Relaxed crystal structures

Mg(BF4)2 (C2/m), relaxed in r2SCAN+rVV10:
{"group": "C2/m", "cell": {"a": 8.75, "b": 5.093, "c": 5.433, "beta": 89.83}, "sites": [["Mg", "2a", 0, 0, 0], ["B", "4i", 0.3407, 0, 0.2979], ["F", "4i", 0.2017, 0, 0.1638], ["F", "4i", 0.3171, 0, 0.543], ["F", "8j", 0.0748, 0.2758, 0.7769]]}

MgZrF6 (Fm-3m), relaxed in r2SCAN+rVV10:
{"group": "Fm-3m", "cell": {"a": 7.959}, "sites": [["Mg", "4a", 0, 0, 0], ["Zr", "4b", 0.5, 0.5, 0.5], ["F", "24e", 0.2475, 0, 0]]}

CeMgF6 (Fm-3m), relaxed in r2SCAN+rVV10:
{"group": "Fm-3m", "cell": {"a": 8.271}, "sites": [["Mg", "4a", 0, 0, 0], ["Ce", "4b", 0.5, 0.5, 0.5], ["F", "24e", 0.2388, 0, 0]]}

InF (P4/nmm), relaxed in r2SCAN+rVV10:
{"group": "P4/nmm", "origin": 2, "cell": {"a": 3.889, "c": 4.873}, "sites": [["F", "2a", 0.75, 0.25, 0], ["In", "2c", 0.25, 0.25, 0.2938]]}

CeMgF6 (R-3), relaxed in r2SCAN+rVV10:
{"group": "R-3", "cell": {"a": 5.176, "c": 14.691}, "sites": [["Mg", "3a", 0, 0, 0], ["Ce", "3b", 0, 0, 0.5], ["F", "18f", 0.3009, 0.313, 0.0797]]}

MgZrF6 (R-3), relaxed in r2SCAN+rVV10:
{"group": "R-3", "cell": {"a": 5.207, "c": 13.955}, "sites": [["Mg", "3a", 0, 0, 0], ["Zr", "3b", 0, 0, 0.5], ["F", "18f", 0.2797, 0.3287, 0.0827]]}

MgHfF6 (Fm-3m), relaxed in r2SCAN+rVV10:
{"group": "Fm-3m", "cell": {"a": 7.93}, "sites": [["Mg", "4a", 0, 0, 0], ["Hf", "4b", 0.5, 0.5, 0.5], ["F", "24e", 0.2482, 0, 0]]}

MgSn2F6 (P3m1), relaxed in r2SCAN+rVV10:
{"group": "P3m1", "cell": {"a": 5.729, "c": 4.641}, "sites": [["Mg", "1a", 0, 0, 0], ["Sn", "1b", "1/3", "2/3", 0.0674], ["Sn", "1c", "2/3", "1/3", 0.5264], ["F", "3d", 0.1698, 0.8302, 0.7753], ["F", "3d", 0.83, 0.17, 0.2306]]}

MgSn2F6 (C2), relaxed in r2SCAN+rVV10:
{"group": "C2", "cell": {"a": 10.625, "b": 5.571, "c": 4.899, "beta": 111.56}, "sites": [["Mg", "2a", 0, 0, 0], ["Sn", "4c", 0.1697, 0.4001, 0.6875], ["F", "4c", 0.1237, 0.2435, 0.2685], ["F", "4c", 0.1257, 0.0428, 0.785], ["F", "4c", 0.1367, 0.7642, 0.2363]]}

MgInF3 (R-3), relaxed in r2SCAN+rVV10:
{"group": "R-3", "cell": {"a": 5.139, "c": 21.13}, "sites": [["Mg", "6c", 0, 0, 0.167], ["In", "6c", 0, 0, 0.3793], ["F", "18f", 0.3346, 0.0225, 0.2174]]}

MgZrF6 (P42/m), relaxed in r2SCAN+rVV10:
{"group": "P4_2/m", "cell": {"a": 4.803, "c": 7.58}, "sites": [["Mg", "2b", 0.5, 0.5, 0], ["Zr", "2e", 0, 0, 0.25], ["F", "4j", 0.2053, 0.1711, 0], ["F", "8k", 0.2532, 0.6976, 0.1667]]}

MgBeF4 (I-4), relaxed in r2SCAN+rVV10:
{"group": "I-4", "cell": {"a": 5.219, "c": 7.738}, "sites": [["Mg", "2a", 0, 0, 0], ["Be", "2c", 0, 0.5, 0.25], ["F", "8g", 0.0976, 0.278, 0.1358]]}
